Relaxed surfaces of Ag3SbO4 (P4122)

Miller indices refer to the conventional cell with roughly a = 7.2 Å, c = 8.7 Å. A slab's termination, or an adsorbate's site, needn't be the most stable one. Unless it was free, the lattice is the bulk crystal's, which may come from another functional.

A (110) slab (36 Ag, 48 O and 12 Sb atoms), relaxed in r2SCAN with the first 32 atoms held:
96
Lattice="8.7347 0 0 0 10.1114 0 0 0 27.7472" pbc="T T F"
O 0.176 1.069 12.256
Ag 0 4.144 12.258
Ag 6.551 5.968 12.258
O 6.375 9.042 12.256
O 4.192 0.91 12.415
O 2.326 3.077 12.448
O 4.225 7.034 12.448
O 2.359 9.201 12.415
Sb 2.184 1.117 12.462
Sb 4.367 8.995 12.462
Ag 4.367 3.728 12.673
Ag 2.184 6.383 12.673
Ag 6.551 1.513 12.859
Ag 0 8.599 12.859
O 6.408 3.953 13.324
O 0.143 6.158 13.324
O 2.041 1.102 14.423
O 4.51 9.009 14.423
Ag 2.184 3.543 14.889
Ag 4.367 6.569 14.889
Ag 0 1.327 15.074
Ag 6.551 8.784 15.074
O 6.694 1.979 15.299
Sb 6.551 3.939 15.285
O 8.559 4.146 15.332
O 6.727 5.966 15.332
Sb 0 6.172 15.285
O 8.592 8.133 15.299
Ag 4.367 0.912 15.49
O 4.543 3.986 15.492
O 2.008 6.125 15.492
Ag 2.184 9.199 15.49
O 6.053 4.556 6.165
O 0.498 5.556 6.165
Ag 8.024 3.703 6.844
Ag 7.261 6.408 6.844
O 2.645 4.001 6.94
O 3.906 6.111 6.94
Sb 4.578 4.12 7.25
Sb 1.973 5.991 7.25
O 4.748 2.188 7.364
O 1.803 7.923 7.364
Ag 1.489 2.384 7.62
Ag 5.062 7.727 7.62
Ag 6.747 1.464 7.695
Ag 8.539 8.647 7.695
O 0.112 0.954 8.258
O 6.44 9.158 8.258
Ag 3.729 1.463 9.14
O 4.867 4.445 9.113
O 1.684 5.667 9.113
Ag 2.822 8.649 9.14
Ag 6.81 3.82 9.688
Ag 8.475 6.291 9.688
Sb 0.003 1.083 10.238
O 8.677 3.042 10.238
O 6.608 7.069 10.238
Sb 6.548 9.029 10.238
O 6.734 0.934 10.315
O 8.551 9.177 10.315
O 2.022 1.05 10.427
O 4.529 9.061 10.427
Ag 2.262 4.049 10.454
Ag 4.289 6.062 10.454
Ag 6.63 1.006 17.293
O 6.389 4.005 17.321
O 0.162 6.106 17.321
Ag 8.656 9.105 17.293
O 2.367 4.121 17.433
O 4.184 5.99 17.433
O 4.31 2.014 17.509
Sb 4.371 3.973 17.509
Sb 2.18 6.138 17.509
O 2.241 8.098 17.509
Ag 2.443 1.235 18.059
Ag 4.108 8.876 18.059
O 0.499 0.611 18.634
Ag 8.096 3.593 18.607
Ag 7.189 6.518 18.607
O 6.052 9.501 18.634
O 4.479 4.102 19.49
O 2.072 6.009 19.49
Ag 5.856 2.672 20.127
Ag 2.379 3.591 20.052
Ag 4.172 6.52 20.052
Ag 0.695 7.44 20.127
O 0.38 2.868 20.383
O 6.171 7.244 20.383
Sb 0.211 0.935 20.497
Sb 6.34 9.176 20.497
O 7.013 1.055 20.807
O 8.273 9.057 20.807
Ag 3.657 1.352 20.903
Ag 2.894 8.759 20.903
O 1.686 0.5 21.582
O 4.865 9.611 21.582

A (001) slab (24 Ag, 32 O and 8 Sb atoms), relaxed in r2SCAN with the first 32 atoms held:
64
Lattice="7.1499 0 0 0 7.1499 0 0 0 30.0369" pbc="T T F"
O 0.62 2.179 11.6
O 3.462 4.975 11.567
Ag 1.29 0 11.743
Ag 5.273 0 11.743
Sb 1.996 3.575 11.743
Ag 5.715 3.575 11.743
O 3.462 2.175 11.919
O 0.62 4.971 11.886
O 4.971 0.62 13.784
O 2.175 3.462 13.751
Ag 0 1.29 13.927
Sb 3.575 1.996 13.927
Ag 0 5.273 13.927
Ag 3.575 5.715 13.927
O 2.179 0.62 14.069
O 4.975 3.462 14.102
O 3.688 2.175 15.935
O 6.53 4.971 15.968
Ag 1.877 0 16.11
Ag 5.86 0 16.11
Ag 1.435 3.575 16.11
Sb 5.154 3.575 16.11
O 6.53 2.179 16.253
O 3.688 4.975 16.286
O 4.975 3.688 18.118
O 2.179 6.53 18.151
Ag 3.575 1.435 18.294
Ag 0 1.877 18.294
Sb 3.575 5.154 18.294
Ag 0 5.86 18.294
O 4.971 6.53 18.437
O 2.175 3.688 18.47
O 3.406 2.522 6.698
O 6.414 4.539 6.834
Ag 1.331 3.6 7.204
Ag 5.741 6.768 7.203
Sb 4.969 3.42 7.407
O 6.079 1.799 7.606
O 3.753 5.074 7.569
Ag 2.628 0.853 7.758
O 4.904 3.667 9.39
O 2.202 6.625 9.355
Ag 0.019 1.868 9.49
Sb 3.534 5.195 9.539
Ag 0.077 5.889 9.453
O 2.106 3.766 9.728
O 5.06 6.436 9.742
Ag 4.21 1.502 9.818
Ag 5.648 2.939 20.219
O 0.714 2.09 20.295
O 3.384 5.044 20.309
Sb 1.955 3.616 20.498
Ag 5.281 7.131 20.547
O 3.483 2.246 20.647
Ag 1.26 7.073 20.583
O 0.525 4.948 20.682
Ag 6.297 4.522 22.278
O 5.351 1.071 22.431
O 2.076 3.397 22.468
Sb 3.73 2.181 22.63
Ag 0.381 1.409 22.834
Ag 3.55 5.819 22.833
O 2.611 0.736 23.203
O 4.628 3.744 23.339

A (111) slab (36 Ag, 48 O and 12 Sb atoms), relaxed in r2SCAN with the first 40 atoms held:
96
Lattice="10.1114 0 0 5.0557 10.0924 0 0 0 28.1898" pbc="T T F"
O 3.986 4.688 11.579
Ag 8.599 9.939 11.576
Ag 11.023 4.841 11.665
O 11.214 7.389 11.907
O 6.158 9.582 11.907
Ag 11.023 2.038 12.149
O 3.986 2.191 12.236
Ag 3.543 7.032 12.239
Ag 6.569 1.737 12.67
Ag 9.199 6.731 12.759
O 6.125 6.882 12.848
O 9.009 1.627 13.144
Sb 3.939 3.825 13.42
O 5.966 4.001 13.468
O 12.09 3.956 13.48
Ag 11.439 8.829 13.493
Ag 8.784 3.719 13.603
Sb 6.172 8.724 13.675
O 8.133 8.84 13.759
O 14.257 8.852 13.804
O 4.146 5.587 14.386
O 8.133 5.599 14.431
Sb 6.172 5.715 14.514
Ag 3.728 0.627 14.587
O 0.91 0.346 14.722
O 7.034 0.391 14.71
Ag 11.439 5.609 14.697
Sb 8.995 0.521 14.769
O 3.953 2.719 15.046
O 6.125 7.556 15.341
Ag 9.199 7.707 15.431
Ag 1.513 2.61 15.52
O 9.042 2.156 15.954
Ag 5.968 2.309 16.04
Ag 13.654 7.406 15.951
O 6.158 4.856 16.283
O 11.214 7.05 16.283
Ag 11.023 9.597 16.525
Ag 8.599 4.5 16.614
O 14.098 9.75 16.611
O 6.424 2.111 7.583
Ag 7.939 3.475 7.699
O 9.37 4.989 7.825
Ag 13.818 9.431 8.267
Ag 5.846 5.151 8.397
O 11.388 9.45 8.493
O 7.222 6.844 8.646
Ag 10.997 3.904 8.83
O 3.901 4.233 8.798
Sb 9.049 6.393 9.129
O 11.031 6.609 9.147
Sb 6.204 1.201 9.24
Ag 1.869 0.638 9.359
O 4.161 1.328 9.366
Ag 3.485 6.217 9.395
O 8.201 1.303 9.587
O 9.215 8.186 10.004
O 13.219 8.154 10.148
Ag 6.45 8.114 10.236
Sb 11.242 8.332 10.152
O 2.001 2.772 10.279
O 5.972 2.881 10.395
Sb 3.959 3.054 10.352
Ag 8.684 3.195 10.552
O 8.786 5.385 10.762
Ag 9.45 0.163 10.855
O 6.045 0.05 10.977
Ag 6.432 5.199 11.162
Ag 6.432 9.239 17.028
O 11.101 4.296 17.213
Ag 4.394 4.183 17.335
O 8.786 9.054 17.427
Ag 3.628 1.151 17.638
Sb 9.015 1.293 17.838
O 0.916 1.465 17.795
O 7.057 1.574 17.91
Sb 11.242 6.107 18.038
Ag 6.45 6.325 17.953
O 13.219 6.285 18.042
O 9.215 6.253 18.186
O 3.146 3.043 18.603
O 9.217 3.018 18.824
Ag 6.925 3.709 18.831
Ag 13.596 8.222 18.794
Sb 11.26 3.145 18.95
O 11.031 7.83 19.043
Sb 9.049 8.046 19.061
O 8.957 0.113 19.391
Ag 5.941 0.442 19.359
O 7.222 7.594 19.544
O 11.388 4.989 19.697
Ag 5.846 9.287 19.793
Ag 3.706 5.007 19.923
O 9.37 9.45 20.365
Ag 2.883 0.871 20.491
O 1.369 2.235 20.607

A (210) slab (48 Ag, 64 O and 16 Sb atoms), relaxed in r2SCAN with the first 46 atoms held:
128
Lattice="8.7347 0 0 0 15.9876 0 0 0 27.0493" pbc="T T F"
Ag 0 6.08 11.284
Ag 4.367 13.944 11.349
O 0.176 8.721 11.529
O 6.694 15.016 11.506
Ag 2.184 0.642 11.611
O 4.192 8.519 11.629
Sb 2.184 8.7 11.74
Sb 6.551 0.893 12.112
O 8.559 1.074 12.222
Ag 6.551 8.951 12.241
O 4.543 0.872 12.323
O 2.326 10.564 12.346
Ag 0 11.637 12.503
Ag 4.367 3.512 12.568
O 6.727 2.8 12.798
Sb 0 3.011 12.818
Ag 4.367 11.111 12.765
O 4.51 5.975 12.898
O 2.008 2.901 13
Ag 6.551 13.367 13.079
Ag 6.551 5.555 13.444
O 8.592 4.867 13.452
O 6.408 11.119 13.454
O 2.041 8.067 13.595
Ag 2.184 13.63 13.605
O 4.225 14.318 13.597
O 6.375 0.296 14.05
Ag 2.184 5.818 13.97
Sb 4.367 0.186 14.231
O 0.143 13.21 14.152
O 2.359 0.397 14.251
Ag 0 8.074 14.284
Ag 4.367 7.549 14.547
Ag 0 15.673 14.482
O 0.176 2.326 14.726
O 6.694 8.621 14.703
O 4.192 2.124 14.827
Ag 2.184 10.234 14.808
Sb 2.184 2.305 14.937
Sb 6.551 10.485 15.31
Ag 6.551 2.556 15.438
O 8.559 10.666 15.42
O 2.326 4.169 15.544
O 4.543 10.464 15.521
Ag 0 5.241 15.7
Ag 4.367 13.105 15.765
O 4.035 11.368 7.092
O 1.842 4.775 7.245
Ag 2.013 10.862 7.346
O 6.112 13.31 7.363
O 2.512 13.696 7.452
Ag 7.463 11.679 7.554
Ag 8.506 4.83 7.687
O 0.111 10.08 7.748
Ag 2.238 2.862 7.762
Ag 4.205 4.889 7.963
O 6.531 5.615 8.035
Sb 4.342 13.002 8.033
O 3.059 1.003 8.087
Ag 7.598 14.609 8.131
O 0.533 15.885 8.297
Sb 2.345 15.271 8.586
Ag 1.861 6.172 8.926
Ag 4.2 9.749 8.881
O 4.285 14.784 8.944
Sb 6.584 7.253 9.049
O 8.548 7.469 9.004
O 4.593 7.308 9.115
Ag 4.761 1.4 9.264
O 6.7 9.184 9.416
Ag 0.19 1.734 9.556
Sb 0.029 9.441 9.578
O 2.005 9.269 9.809
O 4.371 12.148 9.791
Ag 6.587 3.874 9.942
O 6.549 1.599 10.284
O 8.511 11.236 10.324
O 4.353 4.745 10.396
Ag 6.425 11.781 10.367
O 1.993 14.621 10.395
Ag 2.365 3.712 10.452
Ag 2.093 12.253 10.735
O 0.18 3.596 10.94
O 6.409 6.687 10.911
Ag 8.653 14.557 10.913
Sb 4.366 6.584 11.054
O 2.366 6.767 11.068
O 6.733 12.418 15.981
Sb 8.734 12.601 15.995
Ag 4.285 4.628 16.137
O 2.042 12.498 16.138
O 4.548 15.589 16.11
Ag 6.461 6.932 16.314
Ag 6.733 15.473 16.597
O 6.361 4.564 16.655
Ag 2.058 7.404 16.682
O 4.144 7.949 16.726
O 8.721 14.44 16.654
O 2.182 1.599 16.765
Ag 2.22 15.311 17.108
O 6.373 9.916 17.24
O 0.004 7.037 17.258
Ag 4.557 1.464 17.493
Sb 4.397 9.744 17.471
O 2.333 10.001 17.633
Ag 0.394 1.797 17.786
O 0.226 11.877 17.934
O 4.181 11.717 18.046
Sb 2.216 11.932 18
O 8.653 4.401 18.105
Ag 6.228 13.013 18.123
Ag 8.568 9.436 18.168
Sb 6.712 3.914 18.464
O 4.9 3.3 18.752
Ag 3.231 4.576 18.918
O 7.427 2.195 18.962
Sb 8.71 6.183 19.016
O 2.163 13.57 19.014
Ag 8.573 14.296 19.086
Ag 6.605 0.336 19.287
O 4.479 9.105 19.302
Ag 4.139 14.355 19.362
Ag 3.096 7.506 19.495
O 6.879 5.489 19.598
O 1.745 5.875 19.686
Ag 6.381 8.323 19.704
O 6.209 14.41 19.805
O 8.402 7.817 19.957
